Relaxed point defects in BaBiO2Cl (Cmcm)

Each is one defect in a periodic cell, named by the atoms that it adds and removes. Nearby atoms may have rearranged, and its site needn't be the most stable one. Unless it was free, the lattice is the bulk crystal's, which may come from another functional.

Bi in place of one Cl atom (Ba12Bi13Cl11O24, charge +2), loosely relaxed in r2SCAN:
60
Lattice="0 0 -11.4259 8.8774 -6.5344 -5.7129 -8.8774 -6.5344 -5.7129" pbc="T T T"
Bi -0.028 -12.263 -21.433
Cl -0.021 -9.824 -18.629
O 7.652 -7.263 -16.999
Bi 0.067 -12.062 -15.722
Cl -2.948 -9.952 -15.724
Cl 2.681 -9.975 -15.721
Ba 5.236 -8.225 -15.725
Ba -5.789 -8.06 -15.721
Ba -0.05 -8.139 -15.722
Bi -2.945 -5.512 -15.723
Bi 2.843 -5.443 -15.722
O 7.657 -7.261 -14.448
O -4.27 -6.497 -14.287
O -1.607 -6.523 -14.309
O 1.557 -6.52 -14.31
O 4.21 -6.385 -14.27
O -7.544 -6.473 -14.241
Bi -2.934 -7.497 -12.856
Ba -0.024 -4.977 -12.943
Ba 5.966 -5.009 -12.889
Ba -5.862 -4.892 -12.89
Cl -2.972 -3.21 -12.89
Cl -0.025 -9.824 -12.816
Bi 2.911 -7.431 -12.829
Cl 2.988 -3.2 -12.84
O 7.658 -6.577 -11.503
O -7.405 -6.486 -11.386
O -4.27 -6.507 -11.45
O -1.59 -6.476 -11.437
O 4.323 -6.483 -11.43
O 1.625 -6.416 -11.422
Cl -2.903 -9.929 -10.009
Cl 2.912 -9.804 -10.008
Ba -5.768 -8.109 -10.006
Ba 0.012 -8.071 -10.01
Ba 5.925 -8.091 -10.009
Bi -2.95 -5.508 -10.008
Bi 3.022 -5.456 -10.009
Bi -0.519 -2.421 -10.01
O -7.404 -6.488 -8.636
O -4.268 -6.504 -8.563
O -1.588 -6.481 -8.585
O 4.32 -6.489 -8.593
O 1.622 -6.41 -8.591
O 7.657 -6.572 -8.511
Bi -2.931 -7.498 -7.162
Bi 2.909 -7.429 -7.19
Cl 2.98 -3.199 -7.174
Ba -0.025 -4.978 -7.073
Ba 5.963 -5.006 -7.134
Ba -5.86 -4.892 -7.128
Cl -2.975 -3.204 -7.125
Bi 0.238 -1.093 -6.98
O -7.549 -6.469 -5.78
O 4.208 -6.381 -5.752
O -4.269 -6.505 -5.728
O -1.606 -6.519 -5.713
O 1.556 -6.525 -5.704
Cl 0.046 -3.207 -4.297
Bi 0.238 -1.094 -1.614

Bi in place of one Cl atom (Ba12Bi13Cl11O24, charge +4), loosely relaxed in r2SCAN:
60
Lattice="0 0 -11.4259 8.8774 -6.5344 -5.7129 -8.8774 -6.5344 -5.7129" pbc="T T T"
Bi -0.008 -11.734 -21.471
Cl 0 -10.089 -18.792
O -1.551 -6.551 -17.131
O 1.554 -6.561 -17.13
O -7.619 -6.826 -17.016
O 7.618 -6.833 -17.022
Bi 0 -11.983 -15.724
Cl -2.81 -9.969 -15.726
Cl 2.82 -9.974 -15.722
Ba -5.456 -8.184 -15.714
Ba 0.002 -8.159 -15.721
Ba 5.458 -8.183 -15.728
Bi -2.848 -5.517 -15.713
Bi 2.851 -5.514 -15.721
O -7.607 -6.875 -14.404
O 7.617 -6.863 -14.414
O -1.551 -6.558 -14.3
O 1.558 -6.554 -14.299
O -4.199 -6.487 -14.273
O 4.205 -6.489 -14.288
Ba -5.869 -5.006 -12.872
Ba 0.004 -4.97 -12.933
Ba 5.874 -5.006 -12.879
Bi -2.891 -7.502 -12.834
Bi 2.9 -7.503 -12.844
Cl -2.888 -3.173 -12.831
Cl 2.89 -3.18 -12.822
Cl -0.003 -10.139 -12.608
O -4.277 -6.558 -11.422
O -7.524 -6.498 -11.408
O 1.611 -6.46 -11.43
O 4.281 -6.547 -11.436
O 7.528 -6.501 -11.411
O -1.609 -6.444 -11.429
Cl -2.642 -10.115 -10.014
Cl 2.647 -10.107 -10.011
Ba -5.845 -8.128 -10.002
Ba 5.843 -8.128 -10.016
Ba 0 -7.975 -9.993
Bi -2.995 -5.511 -10.002
Bi 2.991 -5.515 -10.012
Bi 0.006 -1.578 -9.999
O -4.276 -6.56 -8.586
O 4.272 -6.565 -8.599
O -7.527 -6.496 -8.606
O 7.52 -6.496 -8.606
O -1.608 -6.439 -8.571
O 1.606 -6.434 -8.569
Bi -2.888 -7.5 -7.168
Bi 2.887 -7.504 -7.175
Ba 5.848 -4.998 -7.157
Cl -2.905 -3.184 -7.194
Cl 2.911 -3.184 -7.176
Ba -5.855 -5.004 -7.145
Ba 0.001 -4.96 -7.066
Bi 0.005 -1.082 -6.871
O -4.199 -6.488 -5.731
O 4.199 -6.484 -5.744
Cl 0.002 -3.148 -4.279
Bi -0.005 -1.067 -1.718

Bi in place of one Cl atom (Ba12Bi13Cl11O24, charge -2), loosely relaxed in r2SCAN:
60
Lattice="0 0 -11.4259 8.8774 -6.5344 -5.7129 -8.8774 -6.5344 -5.7129" pbc="T T T"
Bi -0.002 -12.044 -21.43
Cl 0.001 -9.748 -18.572
O -1.646 -6.574 -17.143
O 1.646 -6.587 -17.132
Bi 0.002 -12.109 -15.719
Cl -2.956 -9.813 -15.72
Cl 2.958 -9.807 -15.719
Ba -5.924 -8.078 -15.717
Ba -0.002 -8.137 -15.727
Ba 5.917 -8.073 -15.719
Bi -2.967 -5.554 -15.725
Bi 2.959 -5.551 -15.722
O -1.646 -6.585 -14.32
O 1.644 -6.581 -14.308
O -7.526 -6.467 -14.288
O -4.314 -6.506 -14.289
O 4.313 -6.506 -14.296
O 7.525 -6.467 -14.283
Cl 0.002 -9.748 -12.874
Bi -3.008 -7.535 -12.853
Bi 3.008 -7.537 -12.854
Ba -0.002 -5.017 -12.945
Cl -3.056 -3.222 -12.945
Cl 3.061 -3.191 -12.928
Ba -5.916 -4.951 -12.83
Ba 5.919 -4.95 -12.831
O -1.605 -6.575 -11.474
O 1.605 -6.586 -11.467
O -4.287 -6.516 -11.462
O 4.284 -6.504 -11.467
O -7.518 -6.528 -11.434
O 7.519 -6.534 -11.431
Cl -2.922 -9.85 -10.009
Cl 2.924 -9.848 -10.01
Ba -0.002 -8.1 -10.01
Ba -5.878 -8.041 -10.007
Ba 5.883 -8.045 -10.007
Bi -2.8 -5.47 -10.012
Bi 2.803 -5.477 -10.01
Bi 0.02 -3.378 -10.021
O -1.599 -6.578 -8.56
O -7.514 -6.53 -8.585
O 4.295 -6.512 -8.555
O 7.521 -6.529 -8.583
O 1.61 -6.584 -8.548
O -4.277 -6.499 -8.549
Bi -3.001 -7.535 -7.172
Bi 3.013 -7.536 -7.165
Ba -5.913 -4.954 -7.184
Ba 5.922 -4.951 -7.184
Bi 0.001 -1.008 -7.216
Ba 0.003 -5.019 -7.078
Cl -3.059 -3.203 -7.082
Cl 3.059 -3.208 -7.079
O -7.526 -6.464 -5.727
O -4.315 -6.527 -5.719
O 4.312 -6.497 -5.727
O 7.525 -6.472 -5.725
Cl 0.007 -3.288 -4.298
Bi 0.003 -1.009 -1.365

Bi in place of one Cl atom (Ba12Bi13Cl11O24, charge -4), loosely relaxed in r2SCAN:
60
Lattice="0 0 -11.4259 8.8774 -6.5344 -5.7129 -8.8774 -6.5344 -5.7129" pbc="T T T"
Bi 0.025 -11.957 -21.433
Cl -0.026 -9.736 -18.577
O -4.327 -6.575 -17.14
O -1.648 -6.587 -17.147
O 1.659 -6.598 -17.131
Bi 0.022 -12.049 -15.726
Cl -2.933 -9.734 -15.727
Cl 3.067 -9.738 -15.718
Ba -5.987 -8.06 -15.715
Ba 0.024 -8.131 -15.727
Ba 5.945 -8.008 -15.734
Bi -2.988 -5.576 -15.721
Bi 2.947 -5.496 -15.717
O -4.329 -6.554 -14.286
O -1.649 -6.597 -14.322
O 1.651 -6.598 -14.292
O 4.306 -6.466 -14.304
O 7.524 -6.461 -14.293
O -7.555 -6.445 -14.295
Cl -3.087 -3.436 -12.983
Cl -0.027 -9.735 -12.879
Bi 3.028 -7.552 -12.857
Ba 0 -5.034 -12.945
Cl 3.062 -3.223 -12.923
Bi -3.01 -7.562 -12.849
Ba -5.957 -4.988 -12.831
Ba 5.934 -4.963 -12.838
O -1.599 -6.588 -11.475
O 1.631 -6.588 -11.469
O -4.298 -6.546 -11.466
O 4.297 -6.485 -11.462
O -7.532 -6.511 -11.422
O 7.522 -6.516 -11.439
Cl -2.91 -9.737 -10.017
Cl 3.031 -9.73 -9.997
Ba 0.037 -8.088 -10.011
Ba -5.923 -8.014 -9.997
Ba 5.926 -8.022 -10.008
Bi -2.795 -5.477 -10.01
Bi 2.832 -5.45 -10.006
Bi -0.062 -3.413 -10.03
O -1.595 -6.593 -8.56
O -7.517 -6.471 -8.6
O 4.307 -6.491 -8.568
O 7.531 -6.534 -8.583
O 1.637 -6.586 -8.535
O -4.286 -6.519 -8.534
Bi -3.003 -7.563 -7.173
Bi 3.043 -7.551 -7.156
Ba -5.952 -4.98 -7.167
Ba 5.939 -4.959 -7.194
Bi -0.056 -1.062 -7.232
Ba 0.01 -5.036 -7.071
Cl -3.092 -3.384 -7.057
Cl 3.049 -3.246 -7.065
O -7.547 -6.449 -5.705
O 4.306 -6.438 -5.726
O 7.535 -6.442 -5.734
Cl -0.004 -3.306 -4.295
Bi -0.047 -1.061 -1.363

Bi in place of one Cl atom (Ba12Bi13Cl11O24, charge +3, atomic moments summing to 0.7 μB), loosely relaxed in r2SCAN:
60
Lattice="0 0 -11.4259 8.8774 -6.5344 -5.7129 -8.8774 -6.5344 -5.7129" pbc="T T T"
Bi 0.007 -12.347 -21.429
Cl 0.024 -9.815 -18.616
O -1.579 -6.535 -17.133
O 1.615 -6.523 -17.111
Ba -5.489 -8.131 -15.91
Cl 2.857 -9.899 -15.758
Bi -2.907 -5.468 -15.765
Bi 0.002 -12.008 -15.72
Cl -2.855 -9.902 -15.682
Ba -0.002 -8.144 -15.718
Bi 2.899 -5.464 -15.673
Ba 5.48 -8.116 -15.53
O -4.291 -6.45 -14.353
O -1.62 -6.52 -14.326
O 1.578 -6.539 -14.305
O 4.21 -6.388 -14.178
O 7.547 -6.558 -14.092
Ba -0.013 -5.007 -12.975
Cl 2.951 -3.169 -12.958
Bi -2.954 -7.459 -12.896
Ba -5.87 -4.857 -12.884
Cl -0.024 -9.806 -12.82
Bi 2.892 -7.469 -12.792
Ba 5.9 -4.917 -12.785
Cl -2.864 -3.199 -12.698
O -7.642 -6.428 -11.672
O -4.293 -6.418 -11.505
O -1.618 -6.5 -11.443
O 1.573 -6.441 -11.417
O 4.26 -6.539 -11.341
O 7.434 -6.579 -11.187
O -1.069 -0.941 -11.001
Ba -5.809 -8.107 -10.185
Cl -2.87 -9.946 -9.997
Cl 2.89 -9.931 -10.009
Ba 0.001 -8.111 -10.004
Bi -2.947 -5.499 -10.04
Bi 2.949 -5.499 -9.971
Bi -0.021 -2.52 -10.016
Ba 5.812 -8.107 -9.823
O 1.064 -0.971 -9.034
O -7.427 -6.567 -8.828
O -4.257 -6.542 -8.671
O 1.62 -6.501 -8.566
O -1.569 -6.438 -8.593
O 4.294 -6.417 -8.506
O 7.647 -6.425 -8.345
Cl 2.88 -3.205 -7.298
Bi -2.889 -7.471 -7.22
Ba -5.891 -4.909 -7.227
Bi 2.954 -7.458 -7.114
Ba 5.876 -4.86 -7.127
Cl -2.951 -3.164 -7.054
Ba 0.016 -5.006 -7.036
Bi -0.236 -1.117 -6.871
O -7.544 -6.524 -5.927
O -4.213 -6.399 -5.834
O 4.285 -6.442 -5.659
Cl 0 -3.202 -4.29
Bi 0.245 -1.101 -1.711

Bi in place of one Cl atom (Ba12Bi13Cl11O24, charge +1, atomic moments summing to 0.7 μB), loosely relaxed in r2SCAN:
60
Lattice="0 0 -11.4259 8.8774 -6.5344 -5.7129 -8.8774 -6.5344 -5.7129" pbc="T T T"
Bi -0.074 -12.33 -21.434
Cl -0.028 -9.768 -18.616
O 7.659 -7.249 -16.987
Bi 0.057 -12.064 -15.718
Cl -2.949 -9.93 -15.724
Cl 2.744 -9.914 -15.719
Ba 5.41 -8.229 -15.724
Ba -5.786 -8.057 -15.722
Ba -0.036 -8.121 -15.722
Bi -2.949 -5.5 -15.723
Bi 2.886 -5.46 -15.723
O 7.648 -7.22 -14.441
O -4.274 -6.481 -14.286
O -1.612 -6.513 -14.309
O 1.578 -6.504 -14.308
O 4.241 -6.423 -14.278
O -7.539 -6.51 -14.247
Bi -2.945 -7.487 -12.857
Ba -0.032 -4.955 -12.936
Ba 5.984 -5.016 -12.89
Ba -5.906 -4.904 -12.889
Cl -3.055 -3.209 -12.928
Cl 3.047 -3.209 -12.867
Cl -0.028 -9.766 -12.828
Bi 2.92 -7.439 -12.836
O 7.628 -6.569 -11.488
O -4.28 -6.499 -11.453
O -7.434 -6.481 -11.395
O -1.599 -6.47 -11.437
O 4.312 -6.466 -11.432
O 1.617 -6.417 -11.425
Cl -2.913 -9.909 -10.009
Cl 2.91 -9.77 -10.01
Ba -5.803 -8.082 -10.01
Ba 0.006 -8.066 -10.009
Ba 5.919 -8.074 -10.005
Bi -2.951 -5.489 -10.01
Bi 3 -5.449 -10.012
Bi -0.342 -2.679 -10.012
O -7.43 -6.488 -8.627
O -4.277 -6.496 -8.563
O -1.597 -6.472 -8.588
O 4.311 -6.469 -8.591
O 1.617 -6.41 -8.59
O 7.629 -6.562 -8.51
Bi -2.942 -7.488 -7.164
Bi 2.919 -7.438 -7.186
Cl 3.039 -3.213 -7.15
Ba -0.032 -4.954 -7.082
Ba 5.978 -5.004 -7.134
Ba -5.903 -4.906 -7.131
Cl -3.059 -3.203 -7.086
Bi 0.186 -1.107 -7.022
O -7.541 -6.508 -5.775
O -4.273 -6.491 -5.73
O -1.61 -6.509 -5.715
O 1.579 -6.51 -5.708
O 4.242 -6.418 -5.748
Cl 0.026 -3.258 -4.296
Bi 0.192 -1.111 -1.57

Bi in place of one Cl atom (Ba12Bi13Cl11O24, charge -1, atomic moments summing to 0.7 μB), loosely relaxed in r2SCAN:
60
Lattice="0 0 -11.4259 8.8774 -6.5344 -5.7129 -8.8774 -6.5344 -5.7129" pbc="T T T"
Bi -0.001 -12.017 -21.432
Cl 0.001 -9.753 -18.575
O -1.627 -6.583 -17.14
O 1.626 -6.589 -17.132
Bi 0.001 -12.11 -15.721
Cl -2.96 -9.827 -15.72
Cl 2.964 -9.823 -15.724
Ba 0 -8.159 -15.723
Ba -5.882 -8.035 -15.724
Ba 5.882 -8.035 -15.716
Bi -2.935 -5.545 -15.724
Bi 2.933 -5.545 -15.722
O -1.625 -6.587 -14.317
O 1.629 -6.589 -14.307
O -7.529 -6.46 -14.292
O -4.288 -6.484 -14.285
O 4.293 -6.486 -14.29
O 7.529 -6.455 -14.282
Ba 0.007 -5.047 -12.952
Cl 0.001 -9.754 -12.867
Bi -2.993 -7.534 -12.858
Bi 3.002 -7.539 -12.859
Cl -2.989 -3.225 -12.887
Cl 3.016 -3.198 -12.899
Ba -5.908 -4.943 -12.842
Ba 5.912 -4.942 -12.839
O -1.617 -6.564 -11.467
O 1.623 -6.581 -11.463
O -4.3 -6.535 -11.455
O 4.303 -6.53 -11.457
O -7.528 -6.528 -11.441
O 7.529 -6.541 -11.434
Cl -2.951 -9.842 -10.011
Cl 2.955 -9.842 -10.005
Ba -5.898 -8.075 -10.013
Ba 0.001 -8.097 -10.011
Ba 5.903 -8.078 -10.002
Bi -2.873 -5.512 -10.008
Bi 2.878 -5.518 -10.013
Bi -0.01 -3.363 -10.01
O -1.616 -6.574 -8.561
O 1.623 -6.571 -8.553
O -7.525 -6.537 -8.583
O -4.295 -6.527 -8.56
O 4.308 -6.534 -8.562
O 7.531 -6.531 -8.575
Bi -2.995 -7.537 -7.165
Bi 3 -7.534 -7.16
Ba -5.908 -4.943 -7.178
Ba 5.913 -4.943 -7.176
Bi 0.001 -0.966 -7.199
Ba -0.003 -5.046 -7.071
Cl -3.017 -3.208 -7.114
Cl 2.989 -3.218 -7.13
O -7.529 -6.451 -5.732
O -4.291 -6.497 -5.728
O 4.29 -6.479 -5.731
O 7.531 -6.464 -5.725
Cl 0.003 -3.301 -4.297
Bi 0.004 -0.965 -1.392

Bi in place of one Cl atom (Ba12Bi13Cl11O24, charge -3, atomic moments summing to 0.6 μB), relaxed in r2SCAN:
60
Lattice="0 0 -11.4259 8.8774 -6.5344 -5.7129 -8.8774 -6.5344 -5.7129" pbc="T T T"
Bi 0.01 -11.982 -21.435
Cl -0.002 -9.717 -18.576
O -1.652 -6.587 -17.142
O 1.655 -6.593 -17.125
O -4.327 -6.55 -17.142
Bi 0.011 -12.06 -15.724
Cl -2.972 -9.769 -15.724
Cl 3.015 -9.76 -15.719
Ba -5.968 -8.069 -15.718
Ba 0.008 -8.134 -15.723
Ba 5.949 -8.043 -15.73
Bi -2.982 -5.567 -15.724
Bi 2.963 -5.535 -15.719
O -1.653 -6.594 -14.32
O 1.652 -6.589 -14.302
O -7.548 -6.456 -14.296
O -4.326 -6.529 -14.291
O 4.318 -6.5 -14.301
O 7.536 -6.466 -14.292
Ba -0.002 -5.024 -12.957
Cl -3.08 -3.324 -12.958
Cl -0.002 -9.716 -12.87
Bi -3.017 -7.551 -12.852
Bi 3.022 -7.542 -12.853
Cl 3.069 -3.236 -12.925
Ba -5.946 -4.973 -12.834
Ba 5.939 -4.961 -12.838
O -1.607 -6.585 -11.476
O 1.62 -6.587 -11.466
O -4.297 -6.531 -11.466
O 4.297 -6.5 -11.468
O -7.531 -6.511 -11.425
O 7.53 -6.516 -11.438
Cl -2.953 -9.787 -10.01
Cl 2.992 -9.773 -10.003
Ba 0.013 -8.092 -10.01
Ba -5.915 -8.025 -10.003
Ba 5.922 -8.028 -10.01
Bi -2.796 -5.477 -10.01
Bi 2.815 -5.47 -10.007
Bi -0.014 -3.372 -10.016
O -1.602 -6.589 -8.555
O -7.524 -6.493 -8.594
O 4.306 -6.514 -8.557
O 7.537 -6.522 -8.587
O 1.622 -6.584 -8.539
O -4.286 -6.512 -8.541
Bi -3.01 -7.553 -7.17
Bi 3.028 -7.54 -7.161
Ba -5.943 -4.97 -7.175
Ba 5.943 -4.962 -7.187
Bi -0.019 -1.047 -7.222
Ba 0.004 -5.025 -7.059
Cl -3.084 -3.294 -7.08
Cl 3.062 -3.254 -7.072
O -7.544 -6.457 -5.716
O 4.317 -6.48 -5.727
O 7.542 -6.46 -5.733
Cl 0.005 -3.305 -4.294
Bi -0.013 -1.048 -1.373

Bi in place of one Ba atom (Ba11Bi13Cl12O24, charge +1), loosely relaxed in r2SCAN:
60
Lattice="0 0 -11.4259 8.8774 -6.5344 -5.7129 -8.8774 -6.5344 -5.7129" pbc="T T T"
Bi -0.003 -12.013 -21.424
Cl 0.005 -9.686 -18.582
O -4.297 -6.625 -17.144
O 4.294 -6.611 -17.145
Bi -0.002 -12.07 -15.71
Cl -2.992 -9.846 -15.715
Cl 2.991 -9.843 -15.712
Ba -5.969 -8.12 -15.712
Ba -0.004 -8.114 -15.709
Ba 5.963 -8.119 -15.708
Bi -3.015 -5.573 -15.712
Bi 3.005 -5.571 -15.71
O -4.3 -6.617 -14.276
O 4.291 -6.618 -14.279
O -7.543 -6.503 -14.291
O -1.627 -6.514 -14.26
O 1.617 -6.518 -14.255
O 7.536 -6.498 -14.284
Bi -2.918 -7.576 -12.88
Bi 2.914 -7.574 -12.878
Ba -5.911 -4.969 -12.872
Ba 5.905 -4.968 -12.87
Ba -0.002 -4.907 -12.903
Cl -2.954 -3.243 -12.858
Cl 2.946 -3.244 -12.859
Cl -0.003 -9.689 -12.844
O -7.531 -6.518 -11.428
O -4.166 -6.509 -11.444
O 4.165 -6.503 -11.445
O 7.526 -6.525 -11.423
O -1.454 -6.627 -11.342
O 1.457 -6.621 -11.335
Cl -3.074 -9.887 -9.996
Cl 3.068 -9.884 -9.998
Ba -5.894 -8.077 -9.999
Ba 5.893 -8.079 -9.997
Bi 0 -7.681 -10
Bi -2.878 -5.544 -10.002
Bi 2.884 -5.536 -9.998
Cl 0 -3.373 -9.997
O -1.452 -6.625 -8.661
O 1.456 -6.625 -8.658
O -7.529 -6.524 -8.573
O -4.163 -6.504 -8.552
O 4.166 -6.508 -8.555
O 7.527 -6.521 -8.567
Bi -0.002 -0.958 -7.152
Bi -2.916 -7.574 -7.118
Bi 2.918 -7.574 -7.116
Ba -5.907 -4.968 -7.129
Ba 5.908 -4.966 -7.126
Ba -0.001 -4.902 -7.091
Cl -2.952 -3.243 -7.137
Cl 2.947 -3.245 -7.137
O -7.541 -6.495 -5.712
O -1.623 -6.513 -5.742
O 1.62 -6.52 -5.737
O 7.538 -6.506 -5.706
Cl -0.001 -3.28 -4.284
Bi 0 -0.956 -1.419
